Relaxed point defects in InSbO4 (P21/c)

Each is one defect in a periodic cell, named by the atoms that it adds and removes. Nearby atoms may have rearranged, and its site needn't be the most stable one. Unless it was free, the lattice is the bulk crystal's, which may come from another functional.

In in place of one Sb atom (In13O48Sb11, charge -2), loosely relaxed in r2SCAN:
72
Lattice="0 9.6028 0 7.8177 4.8014 -5.3008 -9.4456 0 -5.3112" pbc="T T T"
In -1.609 4.818 -10.588
O 1.355 10.963 -8.89
O -1.533 5.647 -8.715
O -1.408 10.42 -8.659
In 0.217 4.8 -7.959
In -2.645 7.19 -7.979
Sb 0.217 9.603 -7.959
In -2.643 12.013 -7.934
In 3.079 12.015 -7.937
O -3.927 3.989 -7.284
O -3.906 8.759 -7.271
O 1.844 8.787 -7.259
O 1.975 13.566 -7.207
O -6.65 8.194 -7.098
O -6.678 3.448 -7.047
O -0.922 8.246 -7.026
O -1.025 3.389 -6.947
O -5.408 10.639 -6.27
O -5.418 5.843 -6.248
O 6.078 5.839 -6.23
O 0.328 10.626 -6.228
O 6.087 10.615 -6.208
O 0.364 5.888 -6.089
O -8.153 6.284 -6.074
O -8.174 1.611 -6.024
O -2.441 6.417 -5.984
O 3.31 6.407 -6
O -2.468 11.112 -5.97
O 3.358 11.142 -5.989
Sb -6.537 2.415 -5.315
In -3.66 4.831 -5.33
In 2.045 4.786 -5.33
Sb -6.59 7.2 -5.326
Sb -0.791 7.205 -5.292
Sb 4.929 7.211 -5.319
In -3.722 9.573 -5.287
In 2.057 9.617 -5.301
Sb -0.846 11.989 -5.302
Sb 4.953 11.997 -5.288
O 0.791 3.192 -4.596
O -4.914 3.29 -4.647
O -4.938 7.983 -4.634
O 6.523 8.066 -4.617
O 6.572 12.8 -4.605
O 0.77 8.123 -4.543
O -7.742 8.52 -4.531
O -7.709 3.781 -4.39
O 3.804 3.765 -4.376
O -1.964 8.561 -4.368
O 3.794 8.592 -4.4
O -1.974 3.766 -4.347
O -6.359 1.413 -3.669
O 5.003 6.207 -3.582
O -0.702 10.956 -3.57
O 5.073 10.964 -3.563
O -0.731 6.208 -3.521
O 2.27 5.61 -3.37
O -3.453 0.815 -3.335
O -3.475 5.647 -3.347
O 2.31 10.443 -3.346
In -4.742 2.388 -2.681
In 1.033 2.403 -2.654
Sb 3.901 4.818 -2.661
In 1.032 7.203 -2.653
Sb 3.925 9.591 -2.662
Sb -1.861 4.813 -2.644
Sb -1.837 9.587 -2.644
O -0.246 3.962 -1.959
O -0.208 8.793 -1.935
O -3.01 3.441 -1.743
O -2.939 8.198 -1.724
In 0.006 4.791 -0.005

In in place of one Sb atom (In13O48Sb11, charge -1, atomic moments summing to 0.8 μB), relaxed in r2SCAN:
72
Lattice="0 9.6028 0 7.8177 4.8014 -5.3008 -9.4456 0 -5.3112" pbc="T T T"
O 1.352 10.974 -8.884
O -1.542 5.663 -8.726
O -1.409 10.413 -8.658
In 0.217 4.8 -7.959
In -2.671 7.236 -7.963
Sb 0.218 9.603 -7.959
In -2.65 11.992 -7.937
O -3.913 3.987 -7.288
O -3.922 8.776 -7.256
O 1.845 8.793 -7.26
O 1.981 13.547 -7.193
O -6.659 8.206 -7.084
O -6.68 3.448 -7.045
O -1.007 3.387 -6.964
O -0.917 8.233 -7.033
O -5.417 10.646 -6.263
O -5.408 5.846 -6.24
O 6.076 5.834 -6.231
O 0.326 10.627 -6.23
O 6.09 10.622 -6.215
O 0.372 5.881 -6.101
O -8.155 6.294 -6.064
O -8.182 1.607 -6.008
O -2.428 6.4 -6.005
O 3.311 6.401 -6.005
O -2.466 11.119 -5.973
O 3.351 11.145 -5.992
Sb -6.539 2.422 -5.316
In -3.651 4.815 -5.335
In 2.049 4.811 -5.292
Sb -6.589 7.201 -5.326
Sb -0.792 7.204 -5.292
Sb 4.931 7.21 -5.316
In -3.73 9.589 -5.282
In 2.056 9.613 -5.3
Sb -0.844 11.982 -5.301
Sb 4.951 11.998 -5.292
O 0.799 3.196 -4.611
O -4.916 3.285 -4.644
O -4.953 8.003 -4.613
O 0.773 8.111 -4.553
O 6.53 8.062 -4.615
O 6.57 12.806 -4.601
O -7.753 8.524 -4.517
O -7.708 3.778 -4.387
O -1.965 3.758 -4.353
O 3.805 3.771 -4.375
O -1.975 8.558 -4.377
O 3.791 8.585 -4.392
O -6.376 1.415 -3.653
O 5.021 6.202 -3.577
O -0.701 10.957 -3.572
O 5.065 10.964 -3.568
O -0.721 6.198 -3.533
O -3.459 5.629 -3.362
O -3.468 0.816 -3.329
O 2.284 5.623 -3.35
O 2.298 10.443 -3.346
In -4.732 2.412 -2.679
In 1.032 2.402 -2.654
Sb 3.91 4.816 -2.653
In -4.712 7.168 -2.654
In 1.032 7.203 -2.653
Sb -1.846 9.589 -2.653
Sb 3.912 9.598 -2.66
Sb -1.848 4.807 -2.646
O -0.235 3.961 -1.959
O -0.221 8.781 -1.955
O -3.002 3.442 -1.739
O -2.958 8.203 -1.729
In 0.007 4.793 -0.006
In 0.015 9.595 -0.014

Sb in place of one In atom (In23O96Sb25, charge +2), relaxed in r2SCAN:
144
Lattice="4.1266 -4.8014 -10.6085 11.5089 -4.8014 0.007 -7.8177 -9.6028 5.3008" pbc="T T T"
O 5.754 -5.772 -9.795
O 7.082 -8.189 -8.891
O 12.868 -8.218 -8.854
O 4.347 -8.766 -8.669
O 10.112 -8.781 -8.659
In 8.844 -12 -7.951
Sb 5.966 -9.598 -7.96
In 8.849 -7.208 -7.96
Sb 5.958 -4.807 -7.952
Sb 11.726 -9.604 -7.942
In 3.089 -7.226 -7.933
O 1.829 -10.425 -7.262
O 7.599 -10.403 -7.272
O 1.852 -5.626 -7.281
O 7.576 -5.63 -7.281
O 4.815 -6.161 -7.066
O -0.965 -11.003 -7.013
O 4.824 -10.966 -7.034
O 10.588 -10.975 -7.033
O 0.282 -13.386 -6.218
O 6.073 -13.379 -6.223
O 0.33 -8.578 -6.238
O 6.096 -8.557 -6.241
O 11.853 -8.571 -6.216
O -2.513 -12.937 -5.98
O 3.308 -12.819 -5.998
O 9.075 -12.822 -5.999
O 3.328 -8.03 -5.994
O 9.075 -8.013 -5.993
O 3.33 -3.246 -6.03
Sb 4.925 -16.772 -5.256
In 2.049 -14.384 -5.303
In 7.805 -14.376 -5.298
Sb -0.823 -12.009 -5.294
Sb 4.933 -11.998 -5.301
Sb 10.694 -12.003 -5.298
In 2.059 -9.608 -5.297
In 7.823 -9.605 -5.304
Sb 4.952 -7.213 -5.305
Sb 10.702 -7.203 -5.299
In 2.072 -4.825 -5.313
In 7.818 -4.801 -5.3
O 0.759 -15.953 -4.61
O 6.57 -15.984 -4.595
O 0.793 -11.195 -4.601
O 6.562 -11.181 -4.611
O 0.813 -6.391 -4.613
O 6.573 -6.375 -4.617
O 3.771 -15.421 -4.363
O -1.991 -10.668 -4.395
O 3.789 -10.632 -4.378
O 9.56 -10.624 -4.374
O 3.816 -5.839 -4.399
O 9.569 -5.826 -4.348
O -0.752 -13.045 -3.577
O 5.039 -13.027 -3.567
O -0.704 -8.247 -3.585
O 5.062 -8.234 -3.579
O 10.814 -8.21 -3.553
O 5.066 -3.439 -3.582
O -3.544 -13.62 -3.477
O 2.314 -4.002 -3.364
O 2.255 -13.577 -3.34
O 8.036 -13.587 -3.339
O 2.286 -8.785 -3.347
O 8.057 -8.769 -3.348
Sb -1.852 -9.607 -2.656
Sb 3.909 -9.603 -2.65
In 1.032 -7.21 -2.651
In 6.793 -7.212 -2.661
Sb 3.934 -4.827 -2.666
In 1.073 -2.445 -2.678
In 6.745 -16.76 -2.623
Sb 3.884 -14.378 -2.635
In 1.024 -11.993 -2.639
In 6.785 -11.995 -2.649
Sb 9.669 -9.598 -2.645
O -0.239 -10.436 -1.953
O 5.532 -10.42 -1.954
O -0.218 -5.618 -1.961
O 5.562 -5.628 -1.96
O 5.503 -15.203 -1.937
O 11.362 -5.586 -1.824
O 2.752 -15.766 -1.718
O -2.996 -10.995 -1.747
O 2.755 -10.972 -1.721
O 8.521 -10.958 -1.716
O 2.778 -6.178 -1.733
O 8.569 -6.16 -1.723
O -1.752 -13.379 -0.952
O 4.001 -13.366 -0.901
O -1.742 -8.581 -0.926
O 4.029 -8.574 -0.923
O 9.808 -8.537 -0.906
O 4.046 -3.784 -0.937
O 1.245 -12.83 -0.683
O 7.005 -12.814 -0.688
O 1.256 -8.024 -0.69
O 7.025 -8.01 -0.699
O 7.059 -3.252 -0.691
O 1.247 -3.221 -0.705
In 5.745 -14.38 0.012
Sb -2.885 -12.002 -0.002
Sb 2.866 -11.992 0.005
In -0.005 -9.6 0.004
In 5.758 -9.597 -0.004
Sb -2.877 -7.202 -0.002
Sb 2.885 -7.208 0
Sb 8.641 -7.196 -0.006
In 0.013 -4.83 -0.003
In 5.769 -4.821 0.002
Sb 2.892 -2.434 -0.044
Sb 0 0 0
O 4.488 -15.959 0.729
O -1.258 -11.192 0.693
O 4.489 -11.175 0.694
O -1.257 -6.383 0.698
O 4.509 -6.386 0.698
O 10.33 -6.269 0.68
O -4.035 -10.635 0.916
O 1.721 -10.649 0.941
O 7.487 -10.627 0.937
O 1.745 -5.827 0.923
O 7.536 -5.819 0.918
O -2.771 -8.23 1.733
O 2.994 -8.239 1.734
O 8.783 -8.203 1.713
O 3.003 -13.044 1.765
O 0.242 -13.575 1.98
O 5.965 -13.579 1.981
O 0.219 -8.802 1.972
O 5.989 -8.781 1.961
In 4.729 -11.979 2.632
Sb -3.909 -9.601 2.641
Sb 1.86 -14.398 2.652
In -1.031 -11.997 2.66
Sb 1.852 -9.607 2.659
In -1.027 -7.205 2.65
Sb -3.909 -4.801 2.651
O -2.294 -10.424 3.359
O 3.471 -10.44 3.369
O -5.051 -10.987 3.554
O 0.735 -11.017 3.591
O 2.063 -13.433 4.495
